Relaxed surfaces of In2MgO4 (Imma)

Miller indices refer to the conventional cell with roughly a = 6.3 Å, b = 6.3 Å, c = 8.9 Å. A slab's termination, or an adsorbate's site, needn't be the most stable one. Unless it was free, the lattice is the bulk crystal's, which may come from another functional.

A (110) slab (16 In, 8 Mg and 32 O atoms), relaxed in r2SCAN with the first 26 atoms held:
56
Lattice="8.8474 0 0 0 8.9079 0 0 0 23.2464" pbc="T T F"
O 6.53 0.062 10.447
O 4.488 2.118 10.402
O 2.106 4.516 10.447
O 0.064 6.572 10.402
Mg 4.424 0 10.51
In 6.636 2.227 10.51
Mg 0 4.454 10.51
In 2.212 6.681 10.51
O 8.783 2.336 10.617
O 6.741 4.392 10.573
O 4.36 6.79 10.617
O 2.318 8.846 10.573
In 3.369 3.361 11.623
In 7.793 7.815 11.623
O 8.783 4.386 12.629
O 4.36 8.84 12.629
In 2.212 0.041 12.736
Mg 0 2.268 12.736
O 6.741 2.33 12.673
In 6.636 4.495 12.736
Mg 4.424 6.722 12.736
O 2.318 6.784 12.673
O 0.064 0.15 12.844
O 2.106 2.206 12.8
O 4.488 4.604 12.844
O 6.53 6.66 12.8
In 6.999 4.074 7.832
O 4.742 4.192 8.107
O 6.868 6.375 8.062
O 2.414 2.309 8.198
O 8.732 8.663 8.248
O 6.577 2.122 8.257
In 2.27 4.338 8.299
O 0.069 4.514 8.311
In 6.682 8.76 8.291
O 4.694 0.084 8.399
Mg 4.41 2.059 8.391
O 2.108 6.36 8.353
Mg 0.09 6.643 8.39
In 1.079 1.124 9.3
In 5.392 5.717 9.376
In 5.503 1.144 13.947
In 0.969 5.459 13.871
O 0.271 2.184 14.847
Mg 8.834 0.209 14.855
Mg 4.513 4.533 14.856
O 6.531 4.816 14.893
O 4.492 6.662 14.936
In 6.693 6.838 14.948
O 2.154 0.146 14.989
In 2.258 2.416 14.956
O 4.309 2.513 14.999
O 6.837 8.867 15.049
O 0.318 6.984 15.139
O 2.444 4.801 15.184
In 2.575 7.102 15.415

A (110) slab (16 In, 8 Mg and 32 O atoms), relaxed in r2SCAN with the first 29 atoms held:
56
Lattice="8.8474 0 0 0 8.9079 0 0 0 23.2464" pbc="T T F"
In 6.999 4.074 6.582
O 6.868 6.375 6.812
O 2.414 2.309 6.948
O 4.742 4.192 6.857
O 6.577 2.122 7.007
In 2.27 4.338 7.049
O 8.732 8.663 6.998
In 6.682 8.76 7.041
O 4.694 0.084 7.149
Mg 4.41 2.059 7.141
O 0.069 4.514 7.061
O 2.108 6.36 7.103
Mg 0.09 6.643 7.14
In 1.079 1.124 8.05
In 5.392 5.717 8.126
O 6.53 0.062 9.197
O 4.488 2.118 9.152
O 2.106 4.516 9.197
O 0.064 6.572 9.152
Mg 4.424 0 9.26
In 6.636 2.227 9.26
O 6.741 4.392 9.323
Mg 0 4.454 9.26
In 2.212 6.681 9.26
O 2.318 8.846 9.323
O 8.783 2.336 9.367
O 4.36 6.79 9.367
In 3.369 3.361 10.373
In 7.793 7.815 10.373
O 8.715 4.285 11.277
O 4.36 8.83 11.424
In 2.221 0.099 11.468
O 0.085 0.161 11.537
O 2.124 2.24 11.537
Mg 8.835 2.235 11.5
O 6.692 2.289 11.458
O 4.473 4.653 11.532
Mg 4.479 6.738 11.467
O 6.56 6.659 11.535
In 6.602 4.45 11.551
O 2.284 6.771 11.6
In 0.834 5.338 12.624
In 5.487 1.131 12.747
Mg 8.822 0.194 13.57
O 0.253 2.191 13.566
Mg 4.477 4.546 13.58
O 2.103 0.143 13.719
In 2.241 2.412 13.711
O 4.288 2.527 13.747
O 6.52 4.792 13.655
O 4.509 6.636 13.667
In 6.707 6.827 13.699
O 0.215 6.933 13.816
O 6.837 8.863 13.809
O 2.392 4.763 13.88
In 2.547 7.067 13.951

A (110) slab with H added as an adsorbate (1 H, 16 In, 8 Mg and 32 O atoms), relaxed in r2SCAN with the first 29 atoms held:
57
Lattice="8.8474 0 0 0 8.9079 0 0 0 23.2464" pbc="T T F"
In 6.999 4.074 6.582
O 6.868 6.375 6.812
O 2.414 2.309 6.948
O 4.742 4.192 6.857
O 6.577 2.122 7.007
In 2.27 4.338 7.049
O 8.732 8.663 6.998
In 6.682 8.76 7.041
O 4.694 0.084 7.149
Mg 4.41 2.059 7.141
O 0.069 4.514 7.061
O 2.108 6.36 7.103
Mg 0.09 6.643 7.14
In 1.079 1.124 8.05
In 5.392 5.717 8.126
O 6.53 0.062 9.197
O 4.488 2.118 9.152
O 2.106 4.516 9.197
O 0.064 6.572 9.152
Mg 4.424 0 9.26
In 6.636 2.227 9.26
O 6.741 4.392 9.323
Mg 0 4.454 9.26
In 2.212 6.681 9.26
O 2.318 8.846 9.323
O 8.783 2.336 9.367
O 4.36 6.79 9.367
In 3.369 3.361 10.373
In 7.793 7.815 10.373
Mg 0.028 2.236 11.371
Mg 4.483 6.754 11.37
O 4.405 8.831 11.443
In 2.237 0.067 11.454
O 6.727 2.284 11.466
O 8.705 4.268 11.511
In 6.6 4.463 11.466
O 2.437 6.837 11.483
O 0.048 0.168 11.604
O 2.138 2.195 11.592
O 4.476 4.643 11.636
O 6.515 6.667 11.575
In 5.563 1.091 12.711
In 2.075 6.625 13.525
Mg 8.774 0.289 13.607
In 0.006 4.339 13.618
Mg 4.45 4.387 13.64
In 2.35 2.209 13.736
O 6.601 4.684 13.711
In 6.801 6.777 13.676
O 1.948 8.838 13.697
O 0.251 2.261 13.769
O 4.384 2.399 13.836
O 2.261 4.482 13.933
O 4.375 6.536 13.88
O 6.845 8.816 13.887
O 0.036 6.44 14.034
H 4.364 7.163 14.614

A (110) slab with H added as an adsorbate (1 H, 16 In, 8 Mg and 32 O atoms, net moment 1 μB), relaxed in r2SCAN with the first 29 atoms held:
57
Lattice="8.8474 0 0 0 8.9079 0 0 0 23.2464" pbc="T T F"
In 6.999 4.074 6.582
O 6.868 6.375 6.812
O 2.414 2.309 6.948
O 4.742 4.192 6.857
O 6.577 2.122 7.007
In 2.27 4.338 7.049
O 8.732 8.663 6.998
In 6.682 8.76 7.041
O 4.694 0.084 7.149
Mg 4.41 2.059 7.141
O 0.069 4.514 7.061
O 2.108 6.36 7.103
Mg 0.09 6.643 7.14
In 1.079 1.124 8.05
In 5.392 5.717 8.126
O 6.53 0.062 9.197
O 4.488 2.118 9.152
O 2.106 4.516 9.197
O 0.064 6.572 9.152
Mg 4.424 0 9.26
In 6.636 2.227 9.26
O 6.741 4.392 9.323
Mg 0 4.454 9.26
In 2.212 6.681 9.26
O 2.318 8.846 9.323
O 8.783 2.336 9.367
O 4.36 6.79 9.367
In 3.369 3.361 10.373
In 7.793 7.815 10.373
O 6.71 2.315 11.438
O 8.781 4.362 11.361
O 4.364 8.837 11.386
In 2.217 0.059 11.494
O 0.076 0.16 11.536
Mg 8.843 2.263 11.502
O 4.492 4.623 11.54
Mg 4.439 6.739 11.474
O 2.315 6.783 11.466
O 2.164 2.215 11.577
In 6.656 4.481 11.583
O 6.532 6.681 11.553
In 5.607 1.021 12.606
In 1.031 5.533 12.625
Mg 4.397 4.638 13.54
Mg 8.781 0.133 13.566
O 0.093 2.108 13.553
O 4.44 6.69 13.638
O 2.116 0.228 13.723
In 2.07 2.435 13.709
O 6.395 4.76 13.693
In 6.712 6.784 13.719
O 4.383 2.409 13.849
O 2.412 4.502 13.83
O 0.079 6.962 13.794
O 6.78 8.844 13.875
In 2.74 7.361 14.602
H 4.75 2.261 14.731

A (110) slab (16 In, 8 Mg and 32 O atoms), relaxed in r2SCAN with the first 29 atoms held:
56
Lattice="8.8474 0 0 0 8.9079 0 0 0 23.2464" pbc="T T F"
In 6.999 4.074 6.582
O 6.868 6.375 6.812
O 2.414 2.309 6.948
O 4.742 4.192 6.857
O 6.577 2.122 7.007
In 2.27 4.338 7.049
O 8.732 8.663 6.998
In 6.682 8.76 7.041
O 4.694 0.084 7.149
Mg 4.41 2.059 7.141
O 0.069 4.514 7.061
O 2.108 6.36 7.103
Mg 0.09 6.643 7.14
In 1.079 1.124 8.05
In 5.392 5.717 8.126
O 6.53 0.062 9.197
O 4.488 2.118 9.152
O 2.106 4.516 9.197
O 0.064 6.572 9.152
Mg 4.424 0 9.26
In 6.636 2.227 9.26
O 6.741 4.392 9.323
Mg 0 4.454 9.26
In 2.212 6.681 9.26
O 2.318 8.846 9.323
O 8.783 2.336 9.367
O 4.36 6.79 9.367
In 3.369 3.361 10.373
In 7.793 7.815 10.373
Mg 0.011 2.257 11.412
O 8.711 4.296 11.436
O 4.397 8.869 11.411
In 2.23 0.082 11.452
O 6.713 2.303 11.452
In 6.613 4.49 11.473
O 6.51 6.681 11.539
Mg 4.455 6.751 11.455
O 2.402 6.864 11.467
O 0.048 0.192 11.56
O 2.126 2.21 11.552
O 4.5 4.608 11.556
In 5.524 1.128 12.706
In 0.06 4.503 13.532
Mg 8.779 0.213 13.57
Mg 4.404 4.478 13.574
O 4.397 6.506 13.631
In 2.243 6.74 13.597
O 1.969 0.028 13.675
O 0.233 2.329 13.664
In 2.312 2.268 13.699
O 6.689 4.745 13.691
In 6.598 6.839 13.682
O 4.342 2.475 13.782
O 6.83 8.863 13.84
O 2.225 4.54 13.916
O 0.084 6.636 13.896

A (110) slab (16 In, 8 Mg and 32 O atoms), relaxed in HSE06+D4 with the first 29 atoms held:
56
Lattice="8.8474 0 0 0 8.9079 0 0 0 23.2464" pbc="T T F"
In 6.999 4.074 6.582
O 6.868 6.375 6.812
O 2.414 2.309 6.948
O 4.742 4.192 6.857
O 6.577 2.122 7.007
In 2.27 4.338 7.049
O 8.732 8.663 6.998
In 6.682 8.76 7.041
O 4.694 0.084 7.149
Mg 4.41 2.059 7.141
O 0.069 4.514 7.061
O 2.108 6.36 7.103
Mg 0.09 6.643 7.14
In 1.079 1.124 8.05
In 5.392 5.717 8.126
O 6.53 0.062 9.197
O 4.488 2.118 9.152
O 2.106 4.516 9.197
O 0.064 6.572 9.152
Mg 4.424 0 9.26
In 6.636 2.227 9.26
O 6.741 4.392 9.323
Mg 0 4.454 9.26
In 2.212 6.681 9.26
O 2.318 8.846 9.323
O 8.783 2.336 9.367
O 4.36 6.79 9.367
In 3.369 3.361 10.373
In 7.793 7.815 10.373
In 2.232 0.082 11.43
Mg 0.009 2.256 11.396
O 6.709 2.304 11.438
O 8.702 4.29 11.419
Mg 4.457 6.754 11.438
O 2.408 6.872 11.446
O 4.394 8.872 11.405
O 0.053 0.193 11.531
O 2.127 2.204 11.524
In 6.613 4.487 11.453
O 4.507 4.607 11.526
O 6.511 6.676 11.512
In 5.527 1.129 12.675
Mg 8.781 0.22 13.531
In 0.066 4.505 13.492
Mg 4.403 4.478 13.535
O 1.966 0.025 13.638
O 0.244 2.337 13.635
O 4.394 6.5 13.603
In 2.241 6.734 13.554
In 6.598 6.836 13.638
In 2.312 2.269 13.654
O 4.336 2.474 13.73
O 6.697 4.753 13.654
O 6.833 8.852 13.784
O 2.223 4.538 13.867
O 0.092 6.623 13.853

A (110) slab with H added as an adsorbate (1 H, 16 In, 8 Mg and 32 O atoms), relaxed in HSE06+D4 with the first 29 atoms held:
57
Lattice="8.8474 0 0 0 8.9079 0 0 0 23.2464" pbc="T T F"
In 6.999 4.074 6.582
O 6.868 6.375 6.812
O 2.414 2.309 6.948
O 4.742 4.192 6.857
O 6.577 2.122 7.007
In 2.27 4.338 7.049
O 8.732 8.663 6.998
In 6.682 8.76 7.041
O 4.694 0.084 7.149
Mg 4.41 2.059 7.141
O 0.069 4.514 7.061
O 2.108 6.36 7.103
Mg 0.09 6.643 7.14
In 1.079 1.124 8.05
In 5.392 5.717 8.126
O 6.53 0.062 9.197
O 4.488 2.118 9.152
O 2.106 4.516 9.197
O 0.064 6.572 9.152
Mg 4.424 0 9.26
In 6.636 2.227 9.26
O 6.741 4.392 9.323
Mg 0 4.454 9.26
In 2.212 6.681 9.26
O 2.318 8.846 9.323
O 8.783 2.336 9.367
O 4.36 6.79 9.367
In 3.369 3.361 10.373
In 7.793 7.815 10.373
Mg 0.027 2.236 11.349
In 2.239 0.067 11.433
In 6.6 4.461 11.443
Mg 4.485 6.757 11.353
O 4.402 8.832 11.437
O 6.723 2.285 11.452
O 8.696 4.261 11.488
O 6.517 6.664 11.548
O 2.443 6.845 11.464
O 0.053 0.17 11.572
O 2.139 2.19 11.563
O 4.483 4.64 11.605
In 5.563 1.091 12.679
In 2.072 6.623 13.486
Mg 8.776 0.304 13.563
In 0.009 4.336 13.572
Mg 4.451 4.386 13.598
In 6.815 6.776 13.633
In 2.348 2.215 13.689
O 0.261 2.269 13.735
O 6.607 4.694 13.672
O 1.939 8.837 13.658
O 4.374 2.4 13.781
O 4.364 6.528 13.847
O 6.852 8.808 13.828
O 2.255 4.487 13.881
O 0.041 6.425 13.98
H 4.359 7.135 14.593
